Relaxed surfaces of In4Bi3 (I-43d)

Miller indices refer to the conventional cell with roughly a = 9.3 Å. A slab's termination, or an adsorbate's site, needn't be the most stable one. Unless it was free, the lattice is the bulk crystal's, which may come from another functional.

A (100) slab (18 Bi and 24 In atoms), relaxed in r2SCAN+rVV10 with the first 14 atoms held:
42
Lattice="9.3403 0 0 0 9.3403 0 0 0 27.7179" pbc="T T F"
Bi 2.335 5.838 11.9
Bi 7.005 8.173 11.9
In 5.423 5.423 12.653
In 3.918 8.588 12.653
Bi 4.67 2.335 13.068
In 7.758 1.583 13.483
In 1.583 3.088 13.483
Bi 1.168 0 14.235
Bi 8.173 4.67 14.235
In 1.583 6.253 14.988
In 7.758 7.758 14.988
Bi 4.67 7.005 15.403
In 3.918 0.753 15.818
In 5.423 3.918 15.818
In 1.261 0.426 7.705
Bi 7.641 1.211 7.744
Bi 1.699 3.459 7.744
In 8.079 4.244 7.705
Bi 0 7.005 8.221
In 2.93 6.135 8.901
In 6.41 7.876 8.901
Bi 5.718 4.894 9.486
Bi 3.622 9.117 9.486
Bi 0 2.335 10.176
In 6.094 1.652 10.374
In 3.246 3.018 10.374
In 8.607 5.471 11.073
In 0.733 8.539 11.073
Bi 7.075 1.212 16.466
Bi 2.266 3.458 16.466
In 0.717 0.796 17.425
In 8.623 3.874 17.425
Bi 0 7.005 17.748
In 3.078 6.269 18.079
In 6.262 7.742 18.079
Bi 3.666 0.023 18.948
Bi 5.674 4.648 18.948
In 6.364 1.614 19.462
In 2.976 3.056 19.462
Bi 0 2.335 20.189
In 8.428 5.382 20.412
In 0.912 8.628 20.412

A (100) slab (36 Bi and 48 In atoms), relaxed in r2SCAN+rVV10 with the first 32 atoms held:
84
Lattice="9.3403 0 0 0 18.6806 0 0 0 28.4704" pbc="T T F"
Bi 4.67 3.503 11.9
Bi 0 5.838 11.9
Bi 4.67 12.843 11.9
Bi 0 15.178 11.9
In 1.583 3.088 12.653
In 3.088 6.253 12.653
In 1.583 12.428 12.653
In 3.088 15.593 12.653
Bi 2.335 0 13.068
Bi 2.335 9.34 13.068
In 5.423 0.753 13.483
In 8.588 8.588 13.483
In 5.423 10.093 13.483
In 8.588 17.928 13.483
Bi 8.173 2.335 14.235
Bi 5.838 7.005 14.235
Bi 8.173 11.675 14.235
Bi 5.838 16.346 14.235
In 5.423 3.918 14.988
In 8.588 5.423 14.988
In 5.423 13.258 14.988
In 8.588 14.763 14.988
Bi 2.335 4.67 15.403
Bi 2.335 14.01 15.403
In 1.583 1.583 15.818
In 3.088 7.758 15.818
In 1.583 10.923 15.818
In 3.088 17.098 15.818
Bi 4.67 1.168 16.57
Bi 0 8.173 16.57
Bi 4.67 10.508 16.57
Bi 0 17.513 16.57
Bi 5.528 1.068 7.803
Bi 8.853 17.587 7.774
In 6.013 16.515 7.9
In 8.281 2.219 8.034
In 6.275 8.057 7.963
In 7.967 10.642 7.99
Bi 7.357 5.198 8.173
Bi 6.894 13.523 8.178
In 4.519 3.884 8.816
In 3.994 13.074 8.933
In 0.475 14.842 8.881
In 0.899 5.615 8.998
Bi 3.622 6.945 9.364
Bi 1.241 11.786 9.37
Bi 1.559 2.59 9.491
Bi 3.433 16.118 9.519
In 0.783 8.661 10.294
In 3.856 9.992 10.322
In 1.131 18.125 10.285
Bi 7.174 18.566 10.269
In 4.034 0.663 10.453
Bi 6.994 9.395 10.807
In 6.333 6.279 11.044
In 7.788 3.159 11.117
In 7.706 12.48 11.054
In 6.276 15.484 11.102
In 7.706 1.531 17.416
In 6.333 7.731 17.426
In 7.788 10.852 17.353
In 6.276 17.207 17.369
Bi 6.994 4.616 17.663
In 4.034 13.347 18.017
In 3.856 4.018 18.148
In 0.783 5.349 18.176
Bi 7.174 14.125 18.201
In 1.131 14.566 18.185
Bi 1.559 11.42 18.979
Bi 3.433 16.573 18.952
Bi 1.241 2.224 19.1
Bi 3.622 7.065 19.107
In 3.994 0.937 19.538
In 0.899 8.395 19.472
In 0.475 17.849 19.589
In 4.519 10.126 19.655
Bi 6.894 0.487 20.293
Bi 7.357 8.813 20.297
In 8.281 11.791 20.437
In 7.967 3.368 20.48
In 6.275 5.953 20.508
In 6.013 16.176 20.57
Bi 5.528 12.942 20.667
Bi 8.853 15.104 20.697

A (310) slab (24 Bi and 32 In atoms), relaxed in r2SCAN+rVV10 with the first 25 atoms held:
56
Lattice="9.3403 0 0 -4.6701 14.7683 0 0 0 26.0122" pbc="T T F"
Bi -2.335 7.753 11.291
Bi 0 11.445 11.291
In 0.753 2.002 11.398
In 3.918 6.908 11.447
In 1.583 14.292 11.447
Bi 1.168 5.169 11.66
In 3.918 3.43 11.874
In 0.753 8.336 11.923
In -3.088 10.814 11.874
Bi 7.005 2.584 12.03
Bi 4.67 13.661 12.03
In -1.583 13.816 12.875
Bi 3.503 9.599 13.137
In -1.583 5.382 13.4
Bi 2.335 1.846 14.245
Bi 4.67 5.538 14.245
In 8.588 1.001 14.401
In 6.253 8.385 14.401
In 0.753 10.863 14.352
Bi 1.168 14.03 14.614
In 1.583 4.906 14.828
In 3.918 12.291 14.828
In 5.423 2.429 14.877
Bi 0 7.753 14.983
Bi -2.335 11.445 14.983
Bi -3.132 12.406 7.113
Bi -0.237 2.276 7.895
Bi -1.872 7.873 8.302
Bi 2.183 13.634 8.396
In 0.923 6.207 8.628
In -0.639 12.735 8.557
Bi 3.188 8.329 8.75
In 2.379 3.401 8.837
In 0.511 9.689 8.78
In 5.616 10.216 8.944
In 6.116 1.87 9.03
In -4.117 14.379 9.044
Bi 4.917 5.001 9.094
In 7.913 4.476 9.752
Bi 3.421 0.697 10.113
In 3.084 11.334 10.439
Bi 8.083 3.682 16.012
In 3.07 7.915 15.962
In -1.563 14.287 16.292
In -0.992 9.766 17.248
Bi 4.754 14.35 17.207
In 1.606 2.565 17.277
In 5.165 4.884 17.29
Bi 1.943 10.719 17.272
In -0.883 6.331 17.56
In 5.046 11.166 17.608
In 1.672 13.806 17.62
Bi 5.804 8.01 17.713
Bi 4.696 1.761 17.937
Bi 2.139 5.54 17.904
In 7.797 1.907 18.631

A (110) slab (12 Bi and 16 In atoms), relaxed in r2SCAN+rVV10 with the first 10 atoms held:
28
Lattice="8.0889 0 0 -2.6963 7.6263 0 0 0 26.8436" pbc="T T F"
Bi -0.674 1.907 11.358
In -0.434 5.105 11.945
Bi 3.37 0.477 12.183
In 4.958 3.135 13.009
In 3.61 6.949 13.009
Bi 2.022 4.29 13.835
In 0.914 1.292 14.073
Bi -2.022 5.72 14.66
In 0.914 7.012 15.247
Bi 6.067 1.43 15.486
Bi 4.199 1.871 7.211
In 3.059 4.513 7.781
Bi 4.754 6.997 8.029
In 6.335 3.229 8.804
Bi 0.397 5.374 8.796
In 1.959 0.859 9.26
In 5.149 0.288 9.682
Bi 4.854 5.284 10.559
In 2.158 3.584 10.795
In 3.988 3.747 16.333
In -0.353 3.898 16.577
Bi 1.791 1.553 17.175
In 4.953 6.863 17.35
Bi 2.029 5.714 17.882
In 4.761 1.26 18.41
Bi 5.833 4.168 18.996
In -0.519 6.922 19.45
In 0.797 3.311 19.634

A (321) slab (30 Bi and 40 In atoms), relaxed in r2SCAN+rVV10 with the first 22 atoms held:
70
Lattice="8.0889 0 0 -2.6963 20.1773 0 0 0 26.588" pbc="T T F"
In 3.61 3.395 11.106
In 2.262 13.483 11.106
In -1.783 15.574 11.508
Bi 2.022 10.269 11.599
In 0.914 17.783 11.869
Bi 2.022 5.945 12.223
Bi 6.067 9.188 12.847
In -0.434 11.97 12.756
In -0.434 4.091 13.117
In 2.652 0.721 13.159
In 6.696 0.721 13.159
Bi 4.719 13.331 13.159
Bi -2.022 18.376 13.159
Bi 0.674 14.953 13.471
In 4.958 6.277 13.602
In 3.61 16.366 13.602
In 0.914 8.367 14.005
Bi 4.719 3.063 14.095
In 3.61 10.577 14.365
Bi 2.022 18.916 14.719
Bi 0.674 1.982 15.343
In 2.262 4.764 15.253
Bi 2.349 3.154 7.429
Bi 2.438 7.484 7.673
In 5.432 7.556 8.02
In 2.583 18.637 7.956
Bi 6.7 10.353 8.095
Bi 3.597 12.556 8.166
In 5.074 3.493 8.414
In 1.579 14.841 8.35
In 5.502 15.215 8.364
Bi 6.996 1.17 8.491
In 1.644 10.251 8.472
In 2.408 0.472 8.797
Bi -0.324 17.417 8.811
In 1.24 5.243 9.323
Bi -0.654 13.175 9.719
Bi 6.389 5.532 10.172
Bi 3.428 16.579 10.264
In 5.491 18.939 10.258
In -0.285 8.451 10.368
Bi 4.82 0.458 10.633
In 3.767 7.879 10.632
In 4.959 11.221 10.632
Bi 0.613 2.016 10.999
Bi 0.685 11.221 15.531
Bi -0.657 6.083 15.632
In 2.647 13.771 15.721
In -0.451 17.017 15.665
In -1.489 13.785 15.787
Bi 3.461 7.761 16.024
In 6.507 9.142 16.408
Bi 4.634 16.301 16.521
In 4.538 19.598 16.498
In 3.525 1.064 16.553
In 6.074 3.422 16.811
Bi 4.629 11.689 17.329
In 1.992 17.873 17.879
In 1.325 6.486 17.951
In 2.123 9.878 17.968
Bi 0.682 14.901 18.057
Bi -0.964 19.059 18.101
In 5.367 6.403 18.167
Bi 3.031 4.042 18.293
In -0.446 11.945 18.441
In 0.784 1.867 18.509
Bi 5.861 1.051 18.702
In 3.722 14.289 18.864
Bi -0.402 8.552 19.225
In -1.886 16.216 19.295

A (211) slab (18 Bi and 24 In atoms), relaxed in r2SCAN+rVV10 with the first 14 atoms held:
42
Lattice="8.0889 0 0 0 13.2092 0 0 0 25.285" pbc="T T F"
In 4 9.907 11.043
In 8.044 9.907 11.043
Bi 6.067 7.43 11.52
Bi 2.022 12.384 11.52
In 7.654 1.064 12.335
In 3.61 5.54 12.335
Bi 4.719 2.477 12.473
Bi 0.674 4.128 12.473
Bi 2.022 8.256 12.95
Bi 6.067 11.558 12.95
In 3.61 0 14.179
In 7.654 6.605 14.179
In 4.958 8.843 14.242
In 0.914 10.971 14.242
Bi 3.416 1.276 7.528
Bi 7.46 5.329 7.528
In 5.846 2.883 7.794
In 1.802 3.722 7.794
In 5.414 8.178 8.532
In 1.37 11.635 8.532
Bi 2.232 8.629 8.64
Bi 6.277 11.184 8.64
Bi 7.699 0.96 9.17
Bi 3.655 5.644 9.17
In 4.764 0.162 10.215
In 0.719 6.442 10.215
In 2.299 2.253 10.513
In 6.343 4.351 10.513
In 2.668 3.229 15.035
In 6.712 3.376 15.035
Bi 0.6 0.777 15.203
Bi 4.645 5.828 15.203
In 2.113 7.795 16.082
In 6.157 12.019 16.082
Bi 7.267 9.046 16.305
Bi 3.222 10.768 16.305
Bi 4.822 1.629 16.978
Bi 0.778 4.975 16.978
In 2.249 0.11 17.844
In 6.294 6.495 17.844
In 7.908 2.144 17.994
In 3.864 4.461 17.994

A (611) slab (42 Bi and 56 In atoms), relaxed in r2SCAN+rVV10 with the first 38 atoms held:
98
Lattice="13.2092 0 0 0 20.3567 0 0 0 25.1463" pbc="T T F"
In 2.238 8.744 10.555
In 10.971 18.922 10.555
In 12.145 1.78 11.312
Bi 1.651 3.482 11.287
In 1.064 11.958 11.312
Bi 11.558 13.66 11.287
In 0 6.22 11.506
Bi 12.384 9.375 11.477
In 0 16.399 11.506
Bi 0.826 19.553 11.477
In 9.907 7.363 11.776
In 3.302 17.541 11.776
Bi 9.081 0.804 11.855
Bi 4.128 10.982 11.855
In 4.367 4.994 12.07
In 8.843 15.172 12.07
In 5.54 8.208 12.828
Bi 8.256 9.91 12.802
In 7.669 18.387 12.828
Bi 4.953 20.089 12.802
In 6.605 2.47 13.021
Bi 7.43 5.625 12.992
In 6.605 12.649 13.021
Bi 5.779 15.803 12.992
In 9.907 3.613 13.291
In 3.302 13.791 13.291
Bi 2.477 7.232 13.371
Bi 10.732 17.41 13.371
In 2.238 1.244 13.585
In 10.971 11.422 13.585
In 1.064 4.458 14.343
Bi 11.558 6.161 14.318
In 12.145 14.637 14.343
Bi 1.651 16.339 14.318
Bi 12.384 1.875 14.507
In 0 8.899 14.537
Bi 0.826 12.053 14.507
In 0 19.077 14.537
In 11.678 5.457 7.104
In 3.12 8.625 7.476
Bi 10.614 0.122 7.866
Bi 1.371 11.158 8.172
Bi 1.989 2.661 8.342
In 12.15 2.686 8.26
In 12.395 8.841 8.396
Bi 11.965 16.712 8.419
Bi 4.452 18.29 8.401
In 0.434 20.168 8.372
Bi 1.092 6.458 8.541
Bi 9.599 7.339 8.51
In 0.091 13.946 8.701
In 1.682 17.377 8.803
In 3.994 5.263 9.018
In 9.548 14.615 8.988
In 4.131 12.237 9.068
In 8.821 2.24 9.193
In 10.728 11.205 9.444
Bi 5.424 8.171 9.675
In 7.943 10.001 9.734
Bi 8.358 17.474 9.679
Bi 5.904 2.779 9.874
In 7.294 5.629 9.885
Bi 7.003 13.067 9.878
In 5.679 15.915 9.873
In 3.381 0.393 9.988
Bi 10.582 4.665 10.117
In 6.58 19.937 10.09
Bi 2.659 14.719 10.349
Bi 9.011 13.599 14.706
In 10.062 20.174 14.742
Bi 4.271 3.817 14.96
In 3.262 10.012 14.973
In 8.945 7.778 15.065
In 5.507 17.976 15.236
In 6.1 1.214 15.815
In 7.637 10.727 15.946
Bi 5.051 12.457 15.892
In 6.817 5.321 15.95
Bi 5.767 8.179 16.081
In 6.47 15.127 16.099
In 9.368 16.515 16.058
Bi 3.024 19.847 16.067
Bi 8.783 3.086 16.258
In 3.035 6.613 16.423
Bi 10.689 10.184 16.452
Bi 7.932 19.168 16.581
In 2.378 13.658 16.826
In 11.358 4.529 16.913
Bi 2.946 16.776 17.045
In 0.703 1.22 17.087
In 13.179 16.904 17.328
In 11.901 7.507 17.365
Bi 1.343 8.993 17.355
Bi 11.362 14.622 17.362
Bi 11.822 19.487 17.416
Bi 1.135 4.215 17.497
In 13.073 11.939 17.507
In 3.749 2.226 17.692

A (111) slab (48 Bi and 64 In atoms), relaxed in r2SCAN+rVV10 with the first 42 atoms held:
112
Lattice="13.2092 0 0 0 22.8789 0 0 0 25.2452" pbc="T T F"
Bi 1.651 5.72 11.035
Bi 10.732 7.15 11.035
Bi 0.826 10.01 11.035
Bi 8.256 17.159 11.035
Bi 4.128 18.589 11.035
Bi 7.43 21.449 11.035
In 9.907 0.678 11.274
In 2.238 2.521 11.274
In 7.669 8.241 11.274
In 3.302 12.117 11.274
In 8.843 13.96 11.274
In 1.064 19.68 11.274
In 6.605 3.813 11.664
In 0 15.253 11.664
Bi 12.384 2.383 12.383
Bi 4.953 9.533 12.383
Bi 9.081 10.963 12.383
Bi 5.779 13.823 12.383
Bi 11.558 20.972 12.383
Bi 2.477 22.402 12.383
In 5.54 0.614 12.623
In 9.907 4.491 12.623
In 4.367 6.334 12.623
In 12.145 12.054 12.623
In 3.302 15.93 12.623
In 10.971 17.774 12.623
In 0 7.626 13.012
In 6.605 19.066 13.012
Bi 8.256 1.907 13.731
Bi 4.128 3.337 13.731
Bi 7.43 6.196 13.731
Bi 1.651 13.346 13.731
Bi 10.732 14.776 13.731
Bi 0.826 17.636 13.731
In 1.064 4.428 13.971
In 9.907 8.304 13.971
In 2.238 10.147 13.971
In 7.669 15.867 13.971
In 3.302 19.743 13.971
In 8.843 21.587 13.971
In 0 0 14.361
In 6.605 11.439 14.361
In 12.534 19.749 7.318
Bi 10.041 21.575 7.529
In 6.534 3.859 7.601
In 0.031 15.373 7.588
In 11.021 1.605 7.688
Bi 8.715 12.934 8.222
In 5.76 13.728 8.217
Bi 1.66 21.555 8.202
Bi 4.235 11.073 8.311
Bi 8.188 9.676 8.405
Bi 0.695 1.691 8.625
In 3.254 4.303 8.614
In 8.731 6.527 8.636
In 2.131 18.099 8.569
In 9.962 15.787 8.677
In 7.804 0.661 8.787
In 1.458 12.164 8.763
In 6.494 19.198 8.873
In 0.046 7.66 9.001
Bi 9.219 3.399 9.44
Bi 11.816 13.093 9.527
Bi 4.995 1.856 9.734
Bi 5.755 6.181 9.739
Bi 2.422 14.952 9.718
Bi 12.274 17.678 9.667
In 12.267 22.189 9.659
In 3.432 8.349 9.846
In 10.805 10.134 9.934
In 4.277 21.674 9.923
In 12.159 4.428 9.971
In 9.873 19.71 10.02
In 5.485 16.02 10.062
In 6.648 11.468 10.355
Bi 4.952 17.297 14.907
Bi 9.035 18.678 15.021
In 9.399 12.414 15.267
In 3.287 22.677 15.312
In 4.689 8.945 15.446
In 12.086 2.823 15.476
Bi 11.164 5.744 15.519
Bi 11.935 10.688 15.493
In 5.089 14.19 15.482
In 6.512 3.481 15.608
Bi 2.918 6.604 15.578
In 12.067 19.302 15.652
Bi 6.116 21.685 15.668
Bi 7.572 8.498 15.923
In 12.935 15.091 15.878
In 0.139 7.899 16.088
Bi 10.783 22.349 16.327
In 9.829 16.105 16.512
Bi 1.483 20.472 16.577
In 9.085 1.901 16.738
In 2.387 13.345 16.653
In 1.625 17.486 16.731
In 3.761 2.833 16.82
Bi 1.182 1.369 16.932
Bi 4.701 11.425 17.107
In 7.122 5.879 17.15
Bi 7.657 14.24 17.228
In 1.797 10.183 17.402
In 6.997 19.292 17.395
Bi 6.253 1.119 17.648
Bi 12.893 12.539 17.704
In 5.824 16.625 17.761
Bi 9.653 4.605 17.894
Bi 4.302 5.503 18.007
In 9.87 19.834 17.982
Bi 11.939 17.42 18.121
Bi 3.08 15.629 18.425
